Relaxed structures: Al0.5625Ga0.4375As0.8125Sb0.1875/Al0.1875Ga0.8125As on GaAs(001)

Each layer is strained to the substrate's lattice, and an alloy is one quasirandom cell.

A superlattice of the two layers (Al19As43Ga29Sb5), relaxed in r2SCAN:
96
Lattice="7.9917 0 0 0 7.9917 0 0 0 34.4911" pbc="T T T"
Al 3.893 0.004 0.703
Al 7.983 4.023 0.726
Al 0.096 7.969 0.658
Ga 4.004 3.999 0.767
As 1.974 4.025 2.146
As 6.017 4.032 2.197
As 1.974 7.965 2.205
Sb 6.011 7.972 2.205
Al 1.906 2.033 3.54
Al 1.99 5.957 3.648
Ga 6.095 2.097 3.671
Al 5.992 5.899 3.775
As 0.051 2.04 5.124
Sb 3.968 2.021 5.118
As 3.953 5.94 5.133
As 0.035 5.959 5.134
Al 0.097 0.004 6.501
Ga 0.016 3.998 6.615
Al 3.882 7.88 6.591
Ga 3.984 4.059 6.693
As 1.981 4.016 8.066
As 6.011 4.016 8.079
As 1.967 7.981 8.077
Sb 6.006 7.985 8.064
Ga 1.997 2.031 9.478
Al 1.985 5.977 9.497
Ga 5.993 2.089 9.577
Ga 6.01 5.918 9.598
As 0.034 2.035 10.957
As 3.961 2.034 10.954
As 0.04 5.953 10.955
As 3.963 5.959 10.953
Al 3.899 0.002 12.323
Al 0.09 7.977 12.298
Al 0.025 4.01 12.417
Ga 3.971 3.995 12.435
As 6.01 4.026 13.831
As 1.98 7.965 13.831
Sb 6.004 7.976 13.84
As 1.981 4.015 13.871
Al 1.904 1.989 15.221
Ga 6.088 2.099 15.307
Al 1.996 5.993 15.32
Al 5.989 5.896 15.403
As 0.028 2.01 16.779
Sb 3.981 2.011 16.78
As 0.018 5.977 16.776
As 3.974 5.973 16.789
Ga 0.027 3.998 18.221
Al 7.99 7.984 18.189
Ga 3.974 4.076 18.309
Ga 4.004 7.904 18.278
As 1.978 7.972 19.647
As 1.98 4.013 19.696
As 6.015 4.013 19.651
As 6.019 7.968 19.651
Ga 5.993 1.995 21.046
Ga 2 1.986 21.063
Ga 1.978 6.004 21.101
Ga 6.019 5.991 21.089
As 4 1.995 22.475
As 7.988 1.993 22.478
As 4.001 5.995 22.483
As 7.991 5.996 22.528
Ga 3.999 0 23.901
Al 7.99 0.01 23.907
Al 0 3.983 23.902
Ga 3.997 3.994 23.897
As 1.999 0.003 25.314
As 5.994 0.003 25.315
As 2 3.992 25.312
As 5.994 3.992 25.313
Ga 2.003 1.999 26.731
Ga 5.99 1.997 26.729
Ga 2.001 5.992 26.728
Ga 5.991 5.994 26.725
As 3.999 1.995 28.141
As 7.99 1.993 28.141
As 3.999 5.997 28.142
As 7.989 5.999 28.141
Ga 4.006 3.993 29.543
Ga 7.982 3.996 29.544
Al 0.002 0.001 29.562
Ga 3.995 0.003 29.558
As 2.001 3.995 30.93
As 2.002 0.006 30.977
As 5.991 0.006 30.972
As 5.99 3.992 30.974
Ga 2 2.028 32.369
Ga 5.991 1.997 32.402
Ga 2.013 5.969 32.355
Ga 5.983 5.997 32.379
As 0.015 2.017 33.804
As 3.979 2.016 33.81
As 0.015 5.977 33.756
As 3.985 5.982 33.805
